Relaxed structures from a DFT study of Mo on Si's site in Si (Fd-3m)

They can include metastable forms and reference structures, such as a clean host or a free molecule. Learned potentials proposed many of the starting structures, and made any amorphous part.

A periodic cell (MoSi255, net moment 2 μB), relaxed in r2SCAN:
256
Lattice="-10.8885 10.8885 10.8885 10.8885 -10.8885 10.8885 10.8885 10.8885 -10.8885" pbc="T T T"
Si 10.885 8.167 -8.158
Si 8.169 10.883 -8.155
Si 9.525 6.816 -6.786
Si 14.967 6.807 -6.804
Si 6.816 9.522 -6.784
Si 12.244 9.531 -6.795
Si 6.813 14.96 -6.794
Si 10.888 5.448 -5.434
Si 8.185 8.188 -5.404
Si 13.604 8.162 -5.44
Si 5.509 10.892 -5.38
Si 6.809 6.809 -4.08
Si 12.247 6.815 -4.065
Si 4.104 9.522 -4.072
Si 4.095 14.96 -4.075
Si 9.557 9.548 -4.021
Si 6.909 12.236 -3.979
Si 8.167 5.445 -2.721
Si 13.603 5.423 -2.734
Si 2.731 5.453 -2.727
Si 5.485 8.189 -2.704
Si 10.923 8.186 -2.667
Si 2.734 10.884 -2.72
Si 5.464 13.605 -2.712
Si 2.73 16.322 -2.712
Si 8.353 10.944 -2.536
Si 1.367 4.089 -1.366
Si 6.801 4.081 -1.37
Si 12.247 4.072 -1.36
Si 15.022 6.741 -1.397
Si 4.103 6.817 -1.364
Si 9.527 6.811 -1.362
Si 4.096 12.244 -1.356
Si 1.363 14.967 -1.353
Si 6.868 9.549 -1.332
Si 13.669 8.089 -0.053
Si 5.437 0.004 -0.002
Si 10.893 0.001 0.004
Si 16.338 -0.001 0.004
Si 2.72 2.724 0
Si 8.161 2.718 -0.006
Si 13.613 2.714 0.001
Si 0.003 5.445 -0.002
Si 5.455 5.448 -0.001
Si 10.878 5.438 -0.011
Si 16.358 5.412 0.008
Si 2.731 8.167 -0.003
Si 8.222 8.187 0.034
Si 5.468 10.893 0.006
Si 2.73 13.607 0.001
Si -0.001 16.333 0.003
Si 2.717 19.058 0.002
Si 9.628 9.568 1.342
Si 4.073 -1.353 1.363
Si 9.527 -1.357 1.364
Si 14.979 -1.361 1.37
Si 1.357 1.36 1.363
Si 6.801 1.36 1.362
Si 12.263 1.354 1.374
Si 17.7 1.357 1.367
Si -1.353 4.078 1.363
Si 4.087 4.086 1.36
Si 9.529 4.072 1.359
Si 14.976 4.07 1.365
Si 1.366 6.807 1.358
Si 6.825 6.815 1.358
Si 12.249 6.771 1.36
Si 4.094 9.531 1.355
Si 1.363 12.248 1.357
Si 6.83 12.264 1.355
Si -1.366 14.977 1.367
Si 4.087 14.973 1.362
Si 1.358 17.695 1.366
Si 5.433 -2.71 2.725
Si 10.893 -2.716 2.725
Si 16.334 -2.727 2.734
Si 2.715 0.003 2.729
Si 8.162 0.001 2.726
Si 13.636 0.001 2.747
Si 0.001 2.718 2.73
Si 5.437 2.717 2.724
Si 10.89 2.714 2.724
Si 16.34 2.715 2.733
Si -2.712 5.433 2.73
Si 2.722 5.443 2.722
Si 8.155 5.423 2.714
Si 13.621 5.436 2.733
Si 0.002 8.17 2.716
Si 5.449 8.162 2.716
Si 2.729 10.891 2.714
Si 8.199 10.876 2.692
Si 0 13.612 2.72
Si 5.456 13.613 2.718
Si -2.727 16.341 2.73
Si 2.722 16.332 2.722
Si 10.835 8.09 2.78
Si 9.528 -4.07 4.091
Si 6.798 -1.358 4.091
Si 12.258 -1.361 4.09
Si -1.356 1.356 4.096
Si 4.076 1.362 4.091
Si 9.527 1.357 4.088
Si 15.012 1.352 4.124
Si 1.362 4.084 4.087
Si 6.799 4.073 4.088
Si 12.254 4.07 4.087
Si 9.492 6.741 4.133
Si -1.357 6.81 4.079
Si 4.085 6.807 4.078
Si 14.98 6.79 4.092
Si 1.364 9.536 4.073
Si 6.817 9.529 4.056
Si 12.238 9.498 4.111
Si -1.366 12.251 4.077
Si 4.092 12.25 4.076
Si 1.36 14.974 4.086
Si 5.442 -5.443 5.444
Si 16.33 -5.439 5.441
Si 13.622 -2.727 5.445
Si 10.892 -0.001 5.449
Si 5.444 5.446 5.442
Si 0.004 5.455 5.442
Si -2.724 8.169 5.439
Si 2.725 8.178 5.432
Si 8.159 8.174 5.445
Si -0.002 10.892 5.437
Si 5.456 10.885 5.431
Si 10.874 10.901 5.422
Si -2.736 13.61 5.431
Si 2.724 13.606 5.437
Si 8.168 -2.713 5.451
Si 0.007 0.005 5.468
Si 5.431 -0.003 5.456
Si -2.712 2.716 5.463
Si 2.718 2.724 5.456
Si 8.161 2.713 5.451
Si 13.622 2.715 5.452
Si -5.435 5.435 5.453
Si 10.897 5.412 5.47
Si 13.612 8.137 5.451
Si 6.807 -4.084 6.803
Si 12.25 -4.11 6.774
Si 4.057 -1.36 6.817
Si 9.527 -1.357 6.813
Si 1.356 1.376 6.83
Si 6.794 1.358 6.813
Si 12.255 1.357 6.812
Si -1.362 4.101 6.8
Si 4.083 4.092 6.806
Si 9.519 4.064 6.823
Si -4.084 6.812 6.805
Si 1.363 6.827 6.792
Si 6.804 6.805 6.806
Si 12.249 6.788 6.819
Si -1.364 9.533 6.799
Si 4.091 9.531 6.798
Si 9.532 9.53 6.798
Si -4.103 12.249 6.786
Si 1.362 12.249 6.801
Si 6.814 12.246 6.793
Si -1.37 14.969 6.801
Si 4.088 14.961 6.799
Si 10.893 -2.739 8.149
Si 2.738 5.486 8.148
Si 10.892 -8.162 8.161
Si 8.172 -5.447 8.16
Si 5.445 -2.714 8.158
Si 2.692 -0.012 8.198
Si 8.163 0.002 8.173
Si 5.431 2.721 8.172
Si 10.892 2.712 8.178
Si 0.005 2.774 8.171
Si 8.16 5.442 8.171
Si -2.723 5.456 8.165
Si -5.449 8.169 8.164
Si -0.001 8.177 8.162
Si 5.451 8.175 8.168
Si 10.886 8.164 8.165
Si -2.734 10.89 8.155
Si 2.726 10.889 8.162
Si 8.173 10.89 8.163
Si -5.457 13.61 8.152
Si -0.006 13.606 8.16
Si 5.451 13.601 8.161
Si 6.824 -6.825 9.519
Si 9.529 -4.085 9.523
Si 6.798 -1.359 9.532
Si 12.253 -1.372 9.517
Si 4.045 1.373 9.522
Si 9.524 1.359 9.537
Si -4.089 4.101 9.526
Si 1.376 4.141 9.489
Si 6.792 4.08 9.53
Si -6.809 6.81 9.531
Si -1.364 6.82 9.524
Si 4.091 6.819 9.528
Si 9.523 6.803 9.529
Si -4.09 9.533 9.525
Si 1.365 9.531 9.527
Si 6.813 9.531 9.527
Si 12.245 9.526 9.526
Si -1.365 12.246 9.524
Si 4.089 12.246 9.527
Si -6.812 12.251 9.522
Si 1.343 -1.321 9.627
Si -1.102 1.471 9.786
Si 2.55 2.629 10.846
Si 8.178 -8.177 10.892
Si 8.165 -2.724 10.885
Si 5.422 0.013 10.873
Si 10.891 -0.008 10.883
Si 8.161 2.726 10.892
Si -2.717 2.774 10.894
Si 5.393 5.401 10.891
Si -5.447 5.455 10.892
Si -0.007 5.457 10.881
Si 8.149 8.149 10.893
Si -2.726 8.177 10.887
Si 2.725 8.173 10.893
Si 10.883 10.881 10.891
Si 0.73 1.189 11.617
Si 6.819 -4.1 12.249
Si 4.111 -1.39 12.238
Si 9.526 -1.362 12.245
Mo 1.267 -1.217 12.155
Si 6.794 1.358 12.241
Si 3.976 4.008 12.209
Si 1.355 6.81 12.244
Si 6.774 6.779 12.25
Si -1.399 4.141 12.264
Si -4.097 6.827 12.251
Si 9.517 9.516 12.253
Si -0.042 2.629 13.438
Si 5.451 -2.751 13.612
Si 2.738 -0.022 13.627
Si 8.161 0.002 13.602
Si 5.421 2.733 13.573
Si 2.704 5.425 13.592
Si -2.741 5.486 13.626
Si -1.366 1.373 14.933
Si 1.321 4.008 14.865
Si 6.802 -1.365 14.959
Si 4.067 1.396 14.955
Si -4.082 4.091 14.971
Si 6.787 4.084 14.959
Si 4.072 6.79 14.96
Si 5.419 -0.014 16.308
Si -2.716 2.721 16.319
Si 2.685 2.733 16.309
Si 0.003 5.401 16.281
Si 4.07 -1.364 17.69
Si 1.352 1.358 17.682
Si -1.359 4.08 17.681
Si 4.071 4.084 17.676
Si 2.713 0.002 19.05
Si -1.352 1.359 20.413

A periodic cell (MoSi255, net moment 2 μB), relaxed in HSE06:
256
Lattice="-10.8781 10.8781 10.8781 10.8781 -10.8781 10.8781 10.8781 10.8781 -10.8781" pbc="T T T"
Si 9.518 9.519 -9.518
Si 10.881 8.162 -8.159
Si 8.158 10.878 -8.159
Si 9.523 6.804 -6.799
Si 6.798 9.519 -6.799
Si 5.439 5.44 -5.439
Si 10.878 5.439 -5.44
Si 8.158 8.159 -5.44
Si 4.079 4.093 -4.066
Si 9.518 4.08 -4.079
Si 6.799 6.799 -4.079
Si 12.237 6.798 -4.081
Si 4.078 9.519 -4.08
Si 9.517 9.518 -4.081
Si 6.793 12.238 -4.084
Si 4.079 14.956 -4.078
Si 5.439 2.72 -2.719
Si 10.878 2.719 -2.72
Si 16.316 2.72 -2.719
Si 2.717 5.448 -2.711
Si 8.158 5.439 -2.719
Si 13.595 5.43 -2.729
Si 5.438 8.159 -2.72
Si 10.877 8.158 -2.722
Si 2.719 10.878 -2.719
Si 8.149 10.877 -2.728
Si 5.438 13.597 -2.719
Si 2.721 16.309 -2.711
Si 4.079 1.36 -1.359
Si 9.523 1.36 -1.354
Si 14.956 1.36 -1.359
Si 1.359 4.081 -1.358
Si 6.799 4.08 -1.359
Si 12.237 4.078 -1.361
Si 4.079 6.804 -1.354
Si 9.518 6.799 -1.359
Si 14.956 6.786 -1.373
Si 1.36 9.519 -1.359
Si 6.797 9.518 -1.361
Si 4.079 12.237 -1.359
Si 9.505 12.238 -1.373
Si 1.36 14.953 -1.355
Si -0.001 0 0
Si 5.439 0 0
Si 10.881 0 0.003
Si 16.314 0.001 0.003
Si 2.719 2.72 0
Si 8.158 2.719 0
Si 13.597 2.719 0
Si 0 5.44 0.001
Si 5.437 5.439 0
Si 10.877 5.437 -0.001
Si 13.59 8.14 -0.018
Si 2.719 8.162 0.003
Si 8.156 8.158 -0.001
Si 0 10.879 0
Si 5.439 10.878 0
Si 10.859 10.871 -0.019
Si 2.72 13.595 0.003
Si 0.001 16.318 0
Si 4.078 -1.358 1.359
Si 9.518 -1.36 1.361
Si 14.956 -1.36 1.361
Si 1.36 1.359 1.359
Si 6.798 1.359 1.36
Si 12.239 1.361 1.361
Si 17.676 1.36 1.36
Si -1.355 4.074 1.36
Si 4.078 4.079 1.36
Si 9.517 4.078 1.36
Si 14.957 4.079 1.359
Si 1.359 6.799 1.361
Si 6.797 6.798 1.359
Si 12.237 6.794 1.359
Si -1.359 9.518 1.36
Si 4.08 9.52 1.361
Si 9.513 9.518 1.359
Si 1.359 12.237 1.361
Si 6.798 12.238 1.36
Si -1.358 14.959 1.359
Si 4.079 14.957 1.36
Si 1.36 17.678 1.36
Si 5.436 -2.716 2.72
Si 10.877 -2.719 2.72
Si 16.317 -2.719 2.719
Si 2.719 0 2.719
Si 8.158 0 2.72
Si 13.597 0 2.72
Si 0.003 2.717 2.72
Si 5.435 2.717 2.719
Si 10.877 2.72 2.72
Si 16.317 2.72 2.72
Si -2.711 5.431 2.721
Si 2.719 5.439 2.72
Si 8.149 5.43 2.718
Si 13.597 5.437 2.719
Si 10.859 8.14 2.713
Si 0 8.159 2.72
Si 5.439 8.158 2.72
Si -2.717 10.879 2.72
Si 2.719 10.878 2.72
Si 8.156 10.878 2.72
Si 0 13.598 2.719
Si 5.439 13.598 2.72
Si -2.711 16.326 2.718
Si 2.719 16.317 2.719
Si 4.078 -4.079 4.079
Si 9.517 -4.078 4.08
Si 14.957 -4.078 4.08
Si 1.361 -1.358 4.08
Si 6.798 -1.359 4.079
Si 12.239 -1.36 4.078
Si -1.36 1.359 4.079
Si 4.077 1.359 4.08
Si 9.518 1.36 4.079
Si 14.956 1.361 4.078
Si -4.078 4.078 4.08
Si 1.36 4.079 4.079
Si 6.793 4.074 4.08
Si 12.237 4.079 4.08
Si -1.359 6.798 4.08
Si 4.079 6.799 4.079
Si 9.505 6.786 4.079
Si 14.958 6.794 4.08
Si -4.075 9.518 4.08
Si 1.359 9.52 4.078
Si 6.798 9.518 4.08
Si 12.184 9.465 4.132
Si -1.359 12.238 4.08
Si 4.08 12.237 4.078
Si 9.513 12.239 4.08
Si -4.066 14.971 4.079
Si 1.36 14.957 4.079
Si 5.438 -5.439 5.439
Si 10.877 -5.437 5.44
Si 2.719 -2.72 5.439
Si 8.158 -2.719 5.439
Si 13.597 -2.719 5.44
Si -0.001 0 5.439
Si 5.439 0 5.439
Si 10.881 0.001 5.436
Si 16.314 0 5.436
Si -2.72 2.719 5.439
Si 2.719 2.72 5.439
Si 8.158 2.719 5.438
Si 13.597 2.72 5.439
Si -5.438 5.437 5.44
Si 0.001 5.439 5.439
Si 5.439 5.439 5.438
Si 10.878 5.438 5.439
Si -2.718 8.158 5.44
Si 2.72 8.162 5.436
Si 8.157 8.159 5.439
Si 0 10.878 5.44
Si 5.439 10.878 5.44
Si -2.719 13.598 5.439
Si 2.719 13.595 5.436
Si 13.604 8.141 5.457
Si -5.42 10.872 5.458
Si 10.86 10.885 5.457
Si 9.518 -6.799 6.799
Si 6.798 -4.079 6.799
Si 12.237 -4.077 6.8
Si 4.079 -1.36 6.798
Si 9.523 -1.36 6.794
Si 1.359 1.36 6.798
Si 6.799 1.36 6.798
Si 12.238 1.36 6.799
Si -1.36 4.08 6.799
Si 4.079 4.08 6.798
Si 9.518 4.079 6.799
Si -4.08 6.799 6.799
Si 1.359 6.804 6.794
Si 6.798 6.799 6.799
Si 12.238 6.786 6.811
Si -6.798 9.518 6.804
Si -1.358 9.518 6.8
Si 4.079 9.519 6.799
Si 9.505 9.518 6.811
Si -4.066 12.238 6.812
Si 1.36 12.237 6.799
Si 6.797 12.238 6.8
Si 4.079 14.952 6.794
Si 10.877 -8.158 8.161
Si 8.158 -5.439 8.159
Si 5.438 -2.719 8.158
Si 10.878 -2.718 8.159
Si 2.719 0 8.157
Si 8.167 0.002 8.15
Si 0 2.72 8.158
Si 5.44 2.72 8.157
Si 10.879 2.72 8.159
Si -2.72 5.439 8.159
Si 2.721 5.448 8.15
Si 8.158 5.439 8.159
Si -5.439 8.158 8.161
Si 0.001 8.159 8.159
Si 5.439 8.16 8.158
Si 10.878 8.159 8.159
Si -8.159 10.879 8.16
Si -2.711 10.877 8.167
Si 2.719 10.878 8.159
Si 8.15 10.88 8.167
Si 9.517 -9.518 9.52
Si 6.799 -6.799 9.518
Si 9.518 -4.079 9.518
Si 1.359 -1.36 9.514
Si 6.812 -1.359 9.505
Si 4.079 1.36 9.514
Si 9.52 1.361 9.517
Si -4.08 4.08 9.518
Si 1.36 4.092 9.505
Si 6.798 4.079 9.519
Si -6.799 6.798 9.52
Si -1.36 6.799 9.519
Si 4.079 6.801 9.518
Si 9.518 6.799 9.519
Si -9.519 9.518 9.519
Si -4.078 9.518 9.52
Si 1.36 9.519 9.519
Si 6.794 9.519 9.523
Si 8.158 -8.159 10.879
Si 5.439 -5.439 10.878
Si 8.159 -2.719 10.878
Si 5.457 0.007 10.86
Si -2.721 2.72 10.878
Si 2.726 2.738 10.86
Si 8.16 2.72 10.878
Si -5.439 5.439 10.879
Si 0 5.44 10.878
Si 5.44 5.441 10.878
Si -8.159 8.159 10.878
Si -2.72 8.159 10.879
Si 2.719 8.159 10.878
Si 8.159 8.16 10.878
Si 6.811 -4.092 12.238
Si 4.133 -1.414 12.184
Si 1.305 1.414 12.184
Si 6.803 1.36 12.238
Si -1.373 4.092 12.238
Si 4.08 4.084 12.238
Si -4.085 6.804 12.238
Si 1.359 6.8 12.238
Si 6.8 6.801 12.238
Si 5.457 -2.738 13.605
Mo 2.72 0.001 13.598
Si -0.019 2.738 13.605
Si 5.457 2.738 13.591
Si -2.728 5.448 13.599
Si 2.719 5.441 13.598
Si 4.134 1.414 15.012
Si -4.081 4.081 14.958
Si 1.359 4.084 14.958
Si -2.722 2.72 16.318
Si 2.713 2.738 16.336
Si 1.359 1.361 17.682

A periodic cell (MoSi255, charge -1, net moment 1 μB), relaxed in HSE06:
256
Lattice="-10.8781 10.8781 10.8781 10.8781 -10.8781 10.8781 10.8781 10.8781 -10.8781" pbc="T T T"
Si 9.517 9.519 -9.518
Si 10.88 8.161 -8.159
Si 8.157 10.878 -8.158
Si 9.522 6.802 -6.8
Si 10.877 5.439 -5.439
Si 8.158 8.158 -5.439
Si 4.075 4.091 -4.061
Si 6.797 6.797 -4.08
Si 12.236 6.798 -4.08
Si 9.517 9.517 -4.08
Si 6.791 12.238 -4.087
Si 4.08 14.958 -4.076
Si 5.441 2.721 -2.716
Si 10.878 2.719 -2.72
Si 16.316 2.719 -2.719
Si 2.72 5.45 -2.707
Si 8.16 5.44 -2.718
Si 13.598 5.428 -2.732
Si 5.438 8.159 -2.72
Si 10.881 8.162 -2.718
Si 2.719 10.878 -2.719
Si 8.147 10.879 -2.732
Si 5.439 13.597 -2.719
Si 2.718 16.307 -2.707
Si 4.079 1.359 -1.36
Si 9.526 1.36 -1.352
Si 14.956 1.361 -1.358
Si 1.358 4.08 -1.359
Si 6.8 4.08 -1.357
Si 12.237 4.08 -1.362
Si 4.079 6.806 -1.352
Si 9.52 6.801 -1.359
Si 14.953 6.787 -1.378
Si 1.358 9.52 -1.358
Si 6.799 9.518 -1.363
Si 4.08 12.236 -1.358
Si 9.506 12.234 -1.378
Si 1.36 14.95 -1.352
Si -0.001 0 0
Si 5.439 0 0
Si 10.883 0 0.006
Si 16.311 0 0.006
Si 2.719 2.72 0
Si 8.161 2.721 0.002
Si 13.597 2.722 0
Si -0.001 5.44 0.001
Si 5.44 5.442 0.002
Si 10.883 5.442 0.001
Si 2.719 8.164 0.005
Si 8.161 8.163 0.001
Si 5.442 10.878 0
Si 2.719 13.592 0.005
Si -0.002 16.315 0.002
Si 4.078 -1.359 1.36
Si 9.52 -1.361 1.361
Si 14.955 -1.362 1.362
Si 1.36 1.359 1.36
Si 6.799 1.359 1.36
Si 12.24 1.362 1.362
Si 17.675 1.361 1.361
Si -1.357 4.076 1.361
Si 4.079 4.08 1.36
Si 9.52 4.082 1.359
Si 14.956 4.084 1.36
Si 1.358 6.801 1.361
Si 6.801 6.801 1.359
Si 12.243 6.805 1.354
Si 4.081 9.521 1.362
Si 9.524 9.524 1.354
Si 1.357 12.235 1.362
Si 6.804 12.237 1.36
Si 4.08 14.956 1.361
Si 1.36 17.676 1.36
Si 5.436 -2.717 2.72
Si 16.315 -2.723 2.721
Si 2.719 0 2.72
Si 8.16 0 2.72
Si 13.597 0 2.72
Si 0.002 2.717 2.72
Si 5.436 2.717 2.719
Si 10.879 2.723 2.721
Si 16.315 2.723 2.719
Si -2.715 5.434 2.719
Si 2.719 5.44 2.72
Si 8.153 5.434 2.72
Si 13.597 5.446 2.72
Si 10.867 8.148 2.711
Si -0.004 8.16 2.719
Si 5.442 8.16 2.721
Si 2.719 10.878 2.72
Si 8.165 10.878 2.72
Si -0.004 13.596 2.721
Si 5.442 13.596 2.719
Si -2.714 16.323 2.72
Si 2.719 16.316 2.72
Si 4.079 -4.08 4.08
Si 9.52 -4.082 4.08
Si 1.36 -1.359 4.08
Si 6.799 -1.359 4.08
Si 12.24 -1.362 4.077
Si 17.675 -1.361 4.078
Si -1.361 1.359 4.08
Si 4.078 1.359 4.08
Si 9.52 1.361 4.079
Si 14.955 1.362 4.077
Si -4.082 4.082 4.08
Si 1.36 4.08 4.08
Si 6.795 4.076 4.078
Si 12.239 4.084 4.08
Si -1.363 6.801 4.08
Si 4.08 6.801 4.079
Si 9.512 6.793 4.074
Si -4.086 9.524 4.086
Si 1.357 9.521 4.077
Si 6.804 9.52 4.08
Si 12.202 9.482 4.101
Si -1.365 12.237 4.08
Si 4.081 12.235 4.077
Si -4.074 14.963 4.074
Si 1.358 14.956 4.079
Si 2.719 -2.72 5.44
Si 8.161 -2.721 5.437
Si 13.597 -2.723 5.439
Si -0.001 0 5.44
Si 5.439 0 5.44
Si 10.883 0 5.434
Si 16.311 0 5.434
Si -2.722 2.721 5.437
Si 2.719 2.72 5.44
Si 8.159 2.72 5.439
Si 13.598 2.723 5.439
Si -0.002 5.442 5.437
Si 5.439 5.44 5.439
Si 10.879 5.444 5.441
Si -2.723 8.163 5.439
Si 2.719 8.164 5.434
Si 8.163 8.16 5.441
Si -0.003 10.878 5.439
Si 5.442 10.878 5.439
Si -2.725 13.596 5.441
Si 2.719 13.592 5.434
Si 8.161 13.593 5.439
Si -5.441 16.312 5.441
Si 13.586 8.149 5.457
Si -5.43 10.89 5.457
Si 10.868 10.867 5.457
Si 6.8 -4.08 6.797
Si 12.237 -4.08 6.802
Si 4.079 -1.359 6.8
Si 9.526 -1.36 6.791
Si 14.956 -1.361 6.798
Si 1.36 1.359 6.8
Si 6.8 1.361 6.798
Si 12.239 1.361 6.798
Si -1.361 4.08 6.797
Si 4.081 4.08 6.798
Si 9.519 4.082 6.798
Si -4.082 6.801 6.799
Si 1.36 6.806 6.791
Si 6.801 6.8 6.798
Si 12.242 6.787 6.818
Si -6.8 9.519 6.798
Si -1.36 9.518 6.802
Si 4.08 9.52 6.798
Si 9.506 9.523 6.818
Si -4.068 12.234 6.818
Si 1.358 12.236 6.798
Si 6.799 12.239 6.802
Si 4.079 14.95 6.791
Si -1.362 14.956 6.798
Si 8.169 -0.001 8.146
Si 2.718 5.45 8.146
Si 8.16 -5.441 8.158
Si 5.441 -2.721 8.155
Si 10.878 -2.719 8.159
Si 2.719 0 8.16
Si -0.002 2.721 8.155
Si 5.436 2.716 8.16
Si 10.878 2.719 8.158
Si -2.721 5.44 8.158
Si 8.157 5.438 8.16
Si -5.443 8.162 8.158
Si 0 8.159 8.16
Si 5.439 8.159 8.158
Si 10.876 8.157 8.163
Si -8.159 10.878 8.158
Si -2.709 10.879 8.172
Si 2.719 10.878 8.159
Si 8.147 10.877 8.172
Si 9.517 -9.517 9.52
Si 6.797 -6.797 9.52
Si 9.516 -4.078 9.52
Si 1.36 -1.359 9.52
Si 6.81 -1.355 9.5
Si 4.078 1.359 9.52
Si 9.518 1.361 9.516
Si -4.078 4.078 9.52
Si 1.364 4.091 9.5
Si 6.796 4.077 9.519
Si -6.798 6.798 9.519
Si -1.359 6.797 9.52
Si 4.08 6.798 9.516
Si 9.517 6.798 9.521
Si -9.519 9.519 9.518
Si -4.078 9.517 9.52
Si 1.361 9.517 9.52
Si 6.791 9.519 9.527
Si 8.158 -8.158 10.879
Si 5.437 -5.434 10.877
Si 2.73 -2.729 10.861
Si 8.153 -2.718 10.877
Si -0.01 0.011 10.861
Si 5.448 -0.011 10.861
Si 10.875 0 10.878
Si -2.715 2.718 10.877
Si 2.708 2.729 10.861
Si 8.155 2.715 10.879
Si -5.439 5.439 10.879
Si 0.001 5.434 10.877
Si 5.434 5.436 10.879
Si -8.159 8.158 10.878
Si -2.719 8.158 10.879
Si 2.719 8.156 10.879
Si 8.156 8.157 10.881
Si 6.804 -4.085 12.244
Si 4.115 -1.396 12.217
Si 9.513 -1.359 12.238
Si 1.324 1.396 12.217
Si 6.792 1.354 12.232
Si -1.366 4.085 12.244
Si 4.073 4.073 12.232
Si 9.516 4.077 12.237
Si -4.083 6.802 12.24
Si 1.361 6.794 12.238
Si 6.797 6.796 12.237
Si 5.449 -2.73 13.607
Mo 2.719 0 13.598
Si 8.151 0 13.598
Si -0.011 2.73 13.607
Si 5.449 2.73 13.589
Si -2.725 5.444 13.597
Si 2.719 5.432 13.598
Si 0.001 8.155 13.597
Si 4.073 -4.073 14.964
Si -1.354 1.354 14.964
Si 4.115 1.396 14.979
Si -4.077 4.077 14.959
Si 1.365 4.073 14.964
Si 4.078 6.794 14.958
Si 5.434 -5.436 16.317
Si 2.73 2.729 16.335
Si -5.438 5.437 16.315
Si 0.004 5.436 16.317
Si 1.36 1.359 17.676
Si -1.358 4.077 17.677
Si 0.003 2.716 19.036
